Relaxed crystal structures

NaGdPd6O8 (Pm-3), relaxed in r2SCAN:
{"group": "Pm-3", "cell": {"a": 5.763}, "sites": [["Na", "1a", 0, 0, 0], ["Gd", "1b", 0.5, 0.5, 0.5], ["Pd", "6f", 0.248, 0, 0.5], ["O", "8i", 0.2559, 0.2559, 0.2559]]}

Ru2O5 (C2/c), relaxed in r2SCAN:
{"group": "C2/c", "cell": {"a": 12.231, "b": 4.71, "c": 5.259, "beta": 102.37}, "sites": [["Ru", "8f", 0.1407, 0.2442, 0.2817], ["O", "4e", 0, 0.4133, 0.25], ["O", "8f", 0.1018, 0.0675, 0.9633], ["O", "8f", 0.201, 0.4179, 0.6333]]}

Fe2O3 (R-3c), relaxed in r2SCAN:
{"group": "R-3c", "cell": {"a": 5.004, "c": 13.752}, "sites": [["Fe", "12c", 0, 0, 0.1444], ["O", "18e", 0.3075, 0, 0.25]]}
